Relaxed structures: Fm-3m Al(110) on P6/mmm La10Si8O3(10-10)

9 cells of Al(110) on 2 of La10Si8O3(10-10), with [3-3-2] along [0001]; the film is strained by +2.8% and −1.4% in the plane and −0.1% along its normal. The learned potential PET-MAD placed the film on the substrate, for up to three pairs of terminations. DFT then relaxed up to 6 Å on each side of the interface, with the rest of the substrate held and the rest of the film rigid, and the same atoms of each slab alone.

The interface (Al81La40O12Si32), relaxed in r2SCAN+rVV10:
165
Lattice="-9.3251 0 0 -4.6626 -10.943 0 0 0 44.8" pbc="T T F"
La -6.994 -5.47 7.217
La -2.331 -5.47 7.217
Si -11.659 -8.663 7.337
Si -6.997 -8.663 7.337
Si -6.995 -2.291 7.33
Si -2.332 -2.291 7.33
La -4.663 0 7.443
La -0.001 0 7.443
O -9.331 -5.475 7.794
O -4.669 -5.475 7.794
La -9.323 -7.464 9.265
La -4.661 -7.464 9.265
La -9.326 -3.477 9.271
La -4.663 -3.477 9.271
Si -11.656 -9.761 9.393
Si -6.993 -9.761 9.393
Si -6.995 -1.194 9.386
Si -2.333 -1.194 9.386
Si -6.999 -5.472 10.468
Si -2.336 -5.472 10.468
La -4.664 -0.001 11.321
La -0.001 -0.001 11.321
La -11.656 -8.207 12.078
O -9.325 -8.207 12.078
La -6.994 -8.207 12.078
O -4.663 -8.207 12.078
O -9.325 -2.736 12.078
La -6.994 -2.736 12.078
O -4.663 -2.736 12.078
La -2.331 -2.736 12.078
La -9.325 -5.471 12.835
La -4.663 -5.471 12.835
Si -6.994 0 13.657
Si -2.331 0 13.657
La -9.325 -8.92 14.825
La -4.663 -8.92 14.825
Si -11.656 -6.662 14.754
Si -6.994 -6.662 14.754
Si -6.994 -4.281 14.754
Si -2.331 -4.281 14.754
La -9.325 -2.023 14.825
La -4.663 -2.023 14.825
Si -11.656 -7.852 16.816
Si -6.994 -7.852 16.816
La -9.325 -5.471 16.816
La -4.663 -5.471 16.816
Si -6.994 -3.091 16.816
Si -2.331 -3.091 16.816
La -6.994 0 16.816
O -4.663 0 16.816
La -2.331 0 16.816
O 0 0 16.816
La -9.325 -8.92 18.807
La -4.663 -8.92 18.807
La -9.325 -2.023 18.807
La -4.663 -2.023 18.807
Si -11.656 -6.662 18.878
Si -6.994 -6.662 18.878
Si -6.994 -4.281 18.878
Si -2.331 -4.281 18.878
Si -11.659 -10.922 19.949
Si -2.329 -0.02 19.949
La -9.317 -5.496 20.733
La -4.669 -5.453 20.734
O -9.322 -8.241 21.248
O -4.663 -2.693 21.252
O -4.642 -8.445 21.422
O -9.344 -2.491 21.421
La -6.991 -8.169 21.592
La -11.636 -8.146 21.594
La -6.996 -2.776 21.593
La -2.348 -2.801 21.594
La -4.661 -0.004 22.229
La -9.323 -0.001 22.275
Si -6.992 -5.472 23.037
Si -11.654 -5.473 23.297
Si -11.355 -9.759 24.217
Si -7.164 -9.701 24.201
Si -6.819 -1.246 24.203
Si -2.626 -1.187 24.218
La -4.559 -7.964 24.413
La -9.311 -7.197 24.353
La -4.671 -3.745 24.35
La -9.422 -2.981 24.417
Al -2.331 -5.471 26.028
Al -12.663 -10.709 26.159
Al -1.316 -0.235 26.159
Al -10.014 -9.457 26.415
Al -7.268 -8.126 26.424
Al -6.71 -2.827 26.425
Al -3.963 -1.491 26.416
Al -4.956 -6.301 26.702
Al -9.028 -4.644 26.706
Al -12.142 -7.87 27.558
Al -1.834 -3.071 27.562
Al -9.541 -6.996 27.667
Al -4.433 -3.952 27.666
Al -5.238 -9.07 27.782
Al -8.736 -1.873 27.783
Al -7.949 -10.333 27.925
Al -6.027 -0.614 27.923
Al -6.989 -5.472 28.029
Al -11.648 -5.471 28.989
Al -12.698 -10.341 29.218
Al -10.12 -9.156 29.227
Al -7.449 -7.92 29.245
Al -6.525 -3.024 29.245
Al -3.854 -1.788 29.227
Al -1.275 -0.601 29.219
Al -4.873 -6.666 29.308
Al -9.101 -4.274 29.311
Al -5.425 -9.122 30.65
Al -12.148 -7.89 30.594
Al -9.586 -6.694 30.593
Al -4.386 -4.249 30.594
Al -1.824 -3.051 30.596
Al -8.008 -10.325 30.662
Al -6.986 -5.471 30.698
Al -8.546 -1.817 30.65
Al -5.965 -0.616 30.661
Al -12.685 -10.334 32.06
Al -10.095 -9.118 32.06
Al -7.504 -7.902 32.06
Al -4.914 -6.686 32.06
Al -11.649 -5.471 32.06
Al -9.059 -4.255 32.06
Al -6.468 -3.039 32.06
Al -3.878 -1.823 32.06
Al -1.288 -0.607 32.06
Al -8.023 -10.336 33.491
Al -5.432 -9.12 33.491
Al -12.167 -7.904 33.491
Al -9.577 -6.688 33.491
Al -6.987 -5.472 33.491
Al -4.396 -4.256 33.491
Al -1.806 -3.041 33.491
Al -8.541 -1.825 33.491
Al -5.95 -0.609 33.491
Al -12.685 -10.337 34.86
Al -10.095 -9.122 34.86
Al -7.504 -7.906 34.86
Al -4.914 -6.69 34.86
Al -11.649 -5.474 34.86
Al -9.059 -4.258 34.86
Al -6.468 -3.042 34.86
Al -3.878 -1.826 34.86
Al -1.288 -0.61 34.86
Al -8.025 -10.339 36.324
Al -5.435 -9.123 36.324
Al -12.17 -7.907 36.324
Al -9.579 -6.691 36.324
Al -6.989 -5.476 36.324
Al -4.399 -4.26 36.324
Al -1.808 -3.044 36.324
Al -8.543 -1.828 36.324
Al -5.953 -0.612 36.324
Al -12.686 -10.341 37.632
Al -10.096 -9.125 37.632
Al -7.506 -7.909 37.632
Al -4.915 -6.693 37.632
Al -11.65 -5.478 37.632
Al -9.06 -4.262 37.632
Al -6.47 -3.046 37.632
Al -3.879 -1.83 37.632
Al -1.289 -0.614 37.632

The strained slab of Fm-3m Al(110) alone (Al81), relaxed in r2SCAN+rVV10:
81
Lattice="-9.3251 0 0 -4.6626 -10.943 0 0 0 25.6" pbc="T T F"
Al -12.676 -10.333 7.133
Al -10.086 -9.117 7.133
Al -7.496 -7.901 7.133
Al -4.905 -6.685 7.133
Al -11.64 -5.469 7.133
Al -9.05 -4.253 7.133
Al -6.46 -3.038 7.133
Al -3.869 -1.822 7.133
Al -1.279 -0.606 7.133
Al -8.014 -10.332 8.479
Al -5.424 -9.117 8.479
Al -12.158 -7.901 8.479
Al -9.568 -6.685 8.479
Al -6.978 -5.469 8.479
Al -4.387 -4.253 8.479
Al -1.797 -3.037 8.479
Al -8.532 -1.821 8.479
Al -5.942 -0.605 8.479
Al -12.676 -10.332 9.926
Al -10.086 -9.116 9.926
Al -7.496 -7.9 9.926
Al -4.905 -6.684 9.926
Al -11.64 -5.468 9.926
Al -9.05 -4.252 9.926
Al -6.46 -3.036 9.926
Al -3.869 -1.82 9.926
Al -1.279 -0.604 9.926
Al -8.014 -10.331 11.353
Al -5.424 -9.115 11.353
Al -12.158 -7.899 11.353
Al -9.568 -6.683 11.353
Al -6.978 -5.467 11.353
Al -4.387 -4.251 11.353
Al -1.797 -3.035 11.353
Al -8.532 -1.819 11.353
Al -5.942 -0.604 11.353
Al -12.676 -10.33 12.794
Al -10.086 -9.114 12.794
Al -7.496 -7.898 12.794
Al -4.905 -6.682 12.794
Al -11.64 -5.467 12.794
Al -9.05 -4.251 12.794
Al -6.46 -3.035 12.794
Al -3.869 -1.819 12.794
Al -1.279 -0.603 12.794
Al -8.014 -10.332 14.225
Al -5.424 -9.116 14.225
Al -12.158 -7.9 14.225
Al -9.568 -6.684 14.225
Al -6.978 -5.468 14.225
Al -4.388 -4.252 14.225
Al -1.797 -3.037 14.225
Al -8.532 -1.821 14.225
Al -5.942 -0.605 14.225
Al -12.676 -10.333 15.594
Al -10.086 -9.118 15.594
Al -7.496 -7.902 15.594
Al -4.905 -6.686 15.594
Al -11.64 -5.47 15.594
Al -9.05 -4.254 15.594
Al -6.46 -3.038 15.594
Al -3.869 -1.822 15.594
Al -1.279 -0.606 15.594
Al -8.017 -10.335 17.058
Al -5.426 -9.119 17.058
Al -12.161 -7.903 17.058
Al -9.571 -6.687 17.058
Al -6.981 -5.472 17.058
Al -4.39 -4.256 17.058
Al -1.8 -3.04 17.058
Al -8.535 -1.824 17.058
Al -5.944 -0.608 17.058
Al -12.678 -10.337 18.366
Al -10.087 -9.121 18.366
Al -7.497 -7.905 18.366
Al -4.907 -6.689 18.366
Al -11.642 -5.473 18.366
Al -9.051 -4.258 18.366
Al -6.461 -3.042 18.366
Al -3.871 -1.826 18.366
Al -1.28 -0.61 18.366

The interface (Al81La40O12Si32), relaxed in r2SCAN+rVV10:
165
Lattice="-9.3251 0 0 -4.6626 -10.943 0 0 0 44.8" pbc="T T F"
La -6.989 -2.341 6.707
La -2.327 -2.341 6.707
O -9.319 -2.932 6.879
O -4.657 -2.932 6.879
La -9.319 -5.186 7.487
La -4.657 -5.186 7.487
Si -11.665 -10.936 8.402
Si -7.002 -10.936 8.402
Si -11.654 -6.637 9.111
Si -6.992 -6.637 9.111
Si -6.988 -4.229 9.243
Si -2.326 -4.229 9.243
La -9.326 -8.962 9.279
La -4.663 -8.962 9.279
La -9.323 -1.966 9.431
La -4.661 -1.966 9.431
Si -11.656 -7.787 11.246
Si -6.994 -7.787 11.246
La -9.324 -5.464 11.303
La -4.662 -5.464 11.303
La -11.659 -10.903 11.421
O -9.326 -10.887 11.435
La -6.997 -10.903 11.421
O -4.663 -10.887 11.435
Si -6.993 -3.073 11.351
Si -2.33 -3.073 11.351
La -9.325 -8.92 13.309
La -4.663 -8.92 13.309
La -9.325 -2.023 13.309
La -4.663 -2.023 13.309
Si -11.656 -6.662 13.38
Si -6.994 -6.662 13.38
Si -6.994 -4.281 13.38
Si -2.331 -4.281 13.38
Si -6.994 0 14.477
Si -2.331 0 14.477
La -9.325 -5.471 15.299
La -4.663 -5.471 15.299
La -11.656 -8.207 16.056
O -9.325 -8.207 16.056
La -6.994 -8.207 16.056
O -4.663 -8.207 16.056
O -9.325 -2.736 16.056
La -6.994 -2.736 16.056
O -4.663 -2.736 16.056
La -2.331 -2.736 16.056
La -4.663 0 16.813
La 0 0 16.813
Si -6.994 -5.471 17.636
Si -2.331 -5.471 17.636
Si -11.656 -9.752 18.733
Si -6.994 -9.752 18.733
Si -6.994 -1.19 18.733
Si -2.331 -1.19 18.733
La -9.325 -7.495 18.804
La -4.663 -7.495 18.804
La -9.325 -3.448 18.804
La -4.663 -3.448 18.804
O -9.339 -5.464 20.343
O -4.645 -5.62 20.367
Si -7.028 -8.517 20.733
La -4.662 -10.928 20.8
Si -11.608 -8.552 20.78
La -6.997 -5.427 20.806
Si -2.361 -2.383 20.817
La -4.69 -0.007 20.819
La -2.32 -5.436 20.875
Si -6.975 -2.356 20.858
Si -7.103 -9.722 22.721
La -4.675 -7.486 22.657
Si -11.585 -9.707 22.833
Si -2.399 -1.151 22.831
Si -6.989 -1.111 22.925
La -9.244 -7.51 23.065
La -9.309 -3.323 23.051
La -4.703 -3.33 23.408
Si -6.986 -5.409 23.778
Si -11.643 -5.452 23.997
La -4.859 -10.689 24.422
La -9.182 -10.765 24.752
O -4.605 -8.298 24.794
O -9.318 -8.415 25.339
Al -7.13 -1.672 25.477
La -11.78 -8.209 25.708
Al -7.498 -4.298 25.981
Al -9.619 -2.522 26.064
La -6.025 -7.156 26.182
Al -10.261 -5.102 26.226
Al -3.633 -4.923 26.204
Al -4.766 -2.386 26.744
Al -2.259 -0.916 26.928
Al -8.836 -8.289 27.084
Al -13.588 -10.721 27.328
Al -9.12 -10.769 28.245
Al -8.158 -5.794 28.242
Al -5.554 -4.632 28.204
Al -2.577 -3.447 28.179
Al -6.597 -9.51 28.347
Al -6.868 -1.129 28.302
Al -10.735 -6.925 28.431
Al -3.96 -8.223 28.506
Al -9.496 -2.161 28.608
Al -11.181 -9.538 29.608
Al -4.848 -2.312 29.635
Al -6.06 -7.018 29.662
Al -3.451 -5.74 29.742
Al -2.377 -0.968 29.723
Al -8.643 -8.256 29.823
Al -10.083 -4.619 29.8
Al -7.482 -3.444 29.8
Al -13.752 -10.68 29.909
Al -9.107 -10.703 31.159
Al -6.523 -9.463 31.187
Al -3.926 -8.237 31.21
Al -10.688 -7.078 31.22
Al -8.047 -5.865 31.205
Al -5.464 -4.629 31.186
Al -2.864 -3.393 31.188
Al -6.977 -0.98 31.179
Al -9.606 -2.182 31.277
Al -13.756 -10.696 32.619
Al -11.166 -9.48 32.619
Al -8.575 -8.264 32.619
Al -5.985 -7.048 32.619
Al -3.395 -5.832 32.619
Al -10.13 -4.616 32.619
Al -7.539 -3.4 32.619
Al -4.949 -2.184 32.619
Al -2.359 -0.969 32.619
Al -9.094 -10.697 34.05
Al -6.503 -9.481 34.05
Al -3.913 -8.265 34.05
Al -10.648 -7.05 34.05
Al -8.057 -5.834 34.05
Al -5.467 -4.618 34.05
Al -2.877 -3.402 34.05
Al -9.612 -2.186 34.05
Al -7.021 -0.97 34.05
Al -13.756 -10.699 35.419
Al -11.166 -9.483 35.419
Al -8.575 -8.267 35.419
Al -5.985 -7.051 35.419
Al -3.395 -5.835 35.419
Al -10.13 -4.619 35.419
Al -7.539 -3.404 35.419
Al -4.949 -2.188 35.419
Al -2.359 -0.972 35.419
Al -9.096 -10.701 36.883
Al -6.506 -9.485 36.883
Al -3.916 -8.269 36.883
Al -10.651 -7.053 36.883
Al -8.06 -5.837 36.883
Al -5.47 -4.621 36.883
Al -2.88 -3.405 36.883
Al -9.614 -2.189 36.883
Al -7.024 -0.974 36.883
Al -13.758 -10.703 38.191
Al -11.167 -9.487 38.191
Al -8.577 -8.271 38.191
Al -5.987 -7.055 38.191
Al -3.396 -5.839 38.191
Al -10.131 -4.623 38.191
Al -7.541 -3.407 38.191
Al -4.95 -2.191 38.191
Al -2.36 -0.975 38.191

The interface (Al81La40O12Si32), relaxed in r2SCAN+rVV10:
165
Lattice="-9.3251 0 0 -4.6626 -10.943 0 0 0 44.8" pbc="T T F"
Si -11.664 -9.769 7.194
Si -7.001 -9.769 7.194
La -9.328 -7.54 7.245
La -4.665 -7.54 7.245
La -9.319 -3.412 7.232
La -4.656 -3.412 7.232
Si -6.998 -1.203 7.176
Si -2.336 -1.203 7.176
Si -7.005 -5.483 8.086
Si -2.343 -5.483 8.086
La -4.666 -0.01 8.868
La -0.004 -0.01 8.868
O -9.329 -7.974 9.587
O -4.667 -7.974 9.587
O -9.325 -2.968 9.573
O -4.663 -2.968 9.573
La -11.663 -8.268 9.868
La -7.001 -8.268 9.868
La -6.996 -2.682 9.864
La -2.333 -2.682 9.864
La -9.327 -5.472 10.546
La -4.664 -5.472 10.546
Si -7.002 -0.004 11.419
Si -2.339 -0.004 11.419
Si -11.656 -6.662 12.512
Si -6.994 -6.662 12.512
Si -6.994 -4.281 12.512
Si -2.331 -4.281 12.512
La -9.325 -8.92 12.583
La -4.663 -8.92 12.583
La -9.325 -2.023 12.583
La -4.663 -2.023 12.583
Si -11.656 -7.852 14.574
Si -6.994 -7.852 14.574
La -9.325 -5.471 14.574
La -4.663 -5.471 14.574
Si -6.994 -3.091 14.574
Si -2.331 -3.091 14.574
La -6.994 0 14.574
O -4.663 0 14.574
La -2.331 0 14.574
O 0 0 14.574
La -9.325 -8.92 16.564
La -4.663 -8.92 16.564
Si -11.656 -6.662 16.636
Si -6.994 -6.662 16.636
Si -6.994 -4.281 16.636
Si -2.331 -4.281 16.636
La -9.325 -2.023 16.564
La -4.663 -2.023 16.564
Si -6.994 0 17.733
Si -2.331 0 17.733
La -9.325 -5.471 18.555
La -4.663 -5.471 18.555
La -11.656 -8.207 19.312
O -9.325 -8.207 19.312
La -6.994 -8.207 19.312
O -4.663 -8.207 19.312
O -9.325 -2.736 19.312
La -6.994 -2.736 19.312
O -4.663 -2.736 19.312
La -2.331 -2.736 19.312
La -13.981 -10.932 20.075
La -4.663 -0.019 20.094
Si -6.985 -5.465 20.794
Si -2.347 -5.469 20.864
Si -11.612 -9.764 22
Si -7.041 -9.747 21.981
Si -6.968 -1.206 22.035
Si -2.323 -1.173 21.993
La -9.313 -7.406 22.118
La -9.265 -3.569 22.103
La -4.713 -7.346 22.172
La -4.704 -3.56 22.165
O -9.263 -5.491 23.459
O -4.733 -5.442 23.51
La -4.651 -10.789 23.8
Si -2.219 -2.334 24.044
Si -11.618 -8.584 24.06
Si -7.196 -8.579 24.072
La -4.668 -0.053 24.106
Si -7.033 -2.325 24.185
La -11.615 -5.448 24.288
La -7.059 -5.468 24.63
Al -9.293 -2.564 25.419
Al -5.927 -8.35 26.174
Al -11.553 -9.785 26.32
Al -8.739 -8.64 26.29
Al -5.38 -2.61 26.304
Al -2.666 -1.511 26.396
Al -4.052 -6.516 26.642
Al -9.823 -4.782 26.769
Al -0.075 -0.111 26.773
Al -10.905 -7.315 27.596
Al -3.11 -3.964 27.613
Al -4.777 -0.159 27.561
Al -8.101 -6.417 27.782
Al -5.815 -4.918 27.819
Al -7.291 -1.414 27.849
Al -6.918 -10.019 27.945
Al -9.905 -2.507 28.05
Al -4.097 -8.72 28.072
Al -11.373 -9.927 29.243
Al -8.899 -8.676 29.207
Al -7.864 -3.853 29.24
Al -5.216 -2.605 29.198
Al -6.203 -7.501 29.301
Al -3.689 -6.221 29.295
Al -10.393 -5.063 29.319
Al -2.718 -1.444 29.273
Al -9.375 -0.156 29.403
Al -10.932 -7.49 30.65
Al -6.808 -9.896 30.708
Al -8.325 -6.262 30.68
Al -5.756 -5.028 30.683
Al -3.162 -3.819 30.668
Al -7.277 -1.416 30.68
Al -4.711 -0.181 30.688
Al -4.16 -8.676 30.767
Al -9.903 -2.615 30.759
Al -11.445 -9.907 32.122
Al -8.855 -8.692 32.122
Al -6.264 -7.476 32.122
Al -3.674 -6.26 32.122
Al -10.409 -5.044 32.122
Al -7.819 -3.828 32.122
Al -5.228 -2.612 32.122
Al -2.638 -1.396 32.122
Al -9.373 -0.18 32.122
Al -6.783 -9.909 33.552
Al -4.192 -8.693 33.552
Al -10.927 -7.477 33.552
Al -8.337 -6.261 33.552
Al -5.746 -5.046 33.552
Al -3.156 -3.83 33.552
Al -9.891 -2.614 33.552
Al -7.301 -1.398 33.552
Al -4.71 -0.182 33.552
Al -11.445 -9.911 34.922
Al -8.855 -8.695 34.922
Al -6.264 -7.479 34.922
Al -3.674 -6.263 34.922
Al -10.409 -5.047 34.922
Al -7.819 -3.831 34.922
Al -5.228 -2.615 34.922
Al -2.638 -1.4 34.922
Al -9.373 -0.184 34.922
Al -6.785 -9.912 36.385
Al -4.195 -8.697 36.385
Al -10.93 -7.481 36.385
Al -8.339 -6.265 36.385
Al -5.749 -5.049 36.385
Al -3.159 -3.833 36.385
Al -9.894 -2.617 36.385
Al -7.303 -1.401 36.385
Al -4.713 -0.185 36.385
Al -11.446 -9.914 37.694
Al -8.856 -8.698 37.694
Al -6.266 -7.483 37.694
Al -3.675 -6.267 37.694
Al -10.41 -5.051 37.694
Al -7.82 -3.835 37.694
Al -5.23 -2.619 37.694
Al -2.639 -1.403 37.694
Al -9.374 -0.187 37.694
